Relaxed crystal structures

KGeBrF2 (P21/m), relaxed in r2SCAN+rVV10:
{"group": "P2_1/m", "cell": {"a": 5.825, "b": 6.089, "c": 6.959, "beta": 109.63}, "sites": [["K", "2e", 0.1192, 0.25, 0.3334], ["Ge", "2e", 0.3495, 0.25, 0.8837], ["Br", "2e", 0.7652, 0.25, 0.8231], ["F", "4f", 0.2347, 0.0365, 0.6908]]}

KGeF3 (R3m), relaxed in r2SCAN+rVV10:
{"group": "R3m", "cell": {"a": 6.833, "c": 6.762}, "sites": [["K", "3a", 0, 0, 0], ["Ge", "3a", 0, 0, 0.5061], ["F", "9b", 0.1263, 0.2526, 0.3413]]}

CsGeF3 (R3m), relaxed in r2SCAN+rVV10:
{"group": "R3m", "cell": {"a": 6.807, "c": 7.597}, "sites": [["Cs", "3a", 0, 0, 0], ["Ge", "3a", 0, 0, 0.5098], ["F", "9b", 0.1284, 0.2568, 0.367]]}

KGeIF2 (P21/m), relaxed in r2SCAN+rVV10:
{"group": "P2_1/m", "cell": {"a": 6.31, "b": 6.385, "c": 7.085, "beta": 114.39}, "sites": [["K", "2e", 0.1071, 0.25, 0.3488], ["Ge", "2e", 0.3378, 0.25, 0.9018], ["I", "2e", 0.7277, 0.25, 0.7974], ["F", "4f", 0.203, 0.0466, 0.7074]]}

NaGeBrF2 (P21/m), relaxed in r2SCAN+rVV10:
{"group": "P2_1/m", "cell": {"a": 5.783, "b": 5.771, "c": 6.369, "beta": 108.14}, "sites": [["Na", "2e", 0.0478, 0.25, 0.342], ["Ge", "2e", 0.3484, 0.25, 0.8773], ["Br", "2e", 0.7826, 0.25, 0.8302], ["F", "4f", 0.235, 0.0293, 0.6617]]}

Ge2BrF3 (P-3m1), relaxed in r2SCAN+rVV10:
{"group": "P-3m1", "cell": {"a": 5.23, "c": 4.68}, "sites": [["Ge", "2d", "1/3", "2/3", 0.2382], ["Br", "1a", 0, 0, 0], ["F", "3f", 0.5, 0, 0.5]]}

Ge2ClF3 (P-3m1), relaxed in r2SCAN+rVV10:
{"group": "P-3m1", "cell": {"a": 5.148, "c": 4.547}, "sites": [["Ge", "2d", "1/3", "2/3", 0.2283], ["Cl", "1a", 0, 0, 0], ["F", "3f", 0.5, 0, 0.5]]}

ZnGeBr2F2 (C2), relaxed in r2SCAN+rVV10:
{"group": "C2", "cell": {"a": 9.397, "b": 7.443, "c": 4.726, "beta": 118.88}, "sites": [["Zn", "2a", 0, 0, 0], ["Ge", "2b", 0, 0.3748, 0.5], ["F", "4c", 0.0752, 0.194, 0.3304], ["Br", "4c", 0.1937, 0.8398, 0.9282]]}

ZnGeI2F2 (C2), relaxed in r2SCAN+rVV10:
{"group": "C2", "cell": {"a": 10.035, "b": 7.963, "c": 4.723, "beta": 116.52}, "sites": [["Zn", "2a", 0, 0, 0], ["Ge", "2b", 0, 0.3565, 0.5], ["F", "4c", 0.0657, 0.1868, 0.3188], ["I", "4c", 0.1944, 0.8368, 0.9127]]}

NaGeClF2 (P21/m), relaxed in r2SCAN+rVV10:
{"group": "P2_1/m", "cell": {"a": 5.477, "b": 5.596, "c": 6.238, "beta": 106.4}, "sites": [["Na", "2e", 0.0578, 0.25, 0.3321], ["Ge", "2e", 0.3699, 0.25, 0.8707], ["Cl", "2e", 0.7984, 0.25, 0.8348], ["F", "4f", 0.2544, 0.0229, 0.6537]]}

LiGeClF2 (P21/m), relaxed in r2SCAN+rVV10:
{"group": "P2_1/m", "cell": {"a": 6.053, "b": 5.586, "c": 4.908, "beta": 94.72}, "sites": [["Li", "2e", -0.0829, 0.25, 0.4884], ["Ge", "2e", 0.2513, 0.25, 0.9863], ["Cl", "2e", 0.5779, 0.25, 0.7555], ["F", "4f", 0.1112, 0.0273, 0.7342]]}

In2GeF6 (P-3m1), relaxed in r2SCAN:
{"group": "P-3m1", "cell": {"a": 5.814, "c": 4.88}, "sites": [["In", "2d", "1/3", "2/3", 0.6978], ["Ge", "1a", 0, 0, 0], ["F", "6i", 0.1482, 0.8518, 0.2093]]}

PbGeBrF3 (P3m1), relaxed in r2SCAN:
{"group": "P3m1", "cell": {"a": 5.471, "c": 4.887}, "sites": [["Ge", "1b", "1/3", "2/3", 0.28], ["Pb", "1c", "2/3", "1/3", 0.8439], ["Br", "1a", 0, 0, -0.0289], ["F", "3d", 0.4945, 0.5055, 0.4945]]}

PbGeClF3 (P3m1), relaxed in r2SCAN+rVV10:
{"group": "P3m1", "cell": {"a": 5.339, "c": 4.537}, "sites": [["Ge", "1b", "1/3", "2/3", 0.292], ["Pb", "1c", "2/3", "1/3", 0.9153], ["Cl", "1a", 0, 0, 0.0083], ["F", "3d", 0.4973, 0.5027, 0.5216]]}

PbGeCl2F2 (Cm), relaxed in r2SCAN:
{"group": "Cm", "cell": {"a": 5.926, "b": 5.796, "c": 7.166, "beta": 92.01}, "sites": [["Ge", "2a", 0.1, 0, 0.16], ["Pb", "2a", 0.485, 0, 0.7608], ["Cl", "2a", 0.4563, 0, 0.3292], ["Cl", "2a", 0.9527, 0, 0.6407], ["F", "4b", 0.2174, 0.2228, -0.0136]]}

PbGeF6 (R-3), relaxed in r2SCAN+rVV10:
{"group": "R-3", "cell": {"a": 7.053, "c": 6.828}, "sites": [["Ge", "3a", 0, 0, 0], ["Pb", "3b", 0, 0, 0.5], ["F", "18f", 0.1587, 0.2301, 0.1587]]}
